Relaxed crystal structures

La2CuO4 (I4/mmm), relaxed in HSE06:
{"group": "I4/mmm", "cell": {"a": 3.79, "c": 13.085}, "sites": [["La", "4e", 0, 0, 0.3615], ["Cu", "2a", 0, 0, 0], ["O", "4c", 0, 0.5, 0], ["O", "4e", 0, 0, 0.1848]]}

Ac2CuO4 (I4/mmm), relaxed in HSE06:
{"group": "I4/mmm", "cell": {"a": 3.844, "c": 13.725}, "sites": [["Ac", "4e", 0, 0, 0.3622], ["Cu", "2a", 0, 0, 0], ["O", "4c", 0, 0.5, 0], ["O", "4e", 0, 0, 0.1817]]}
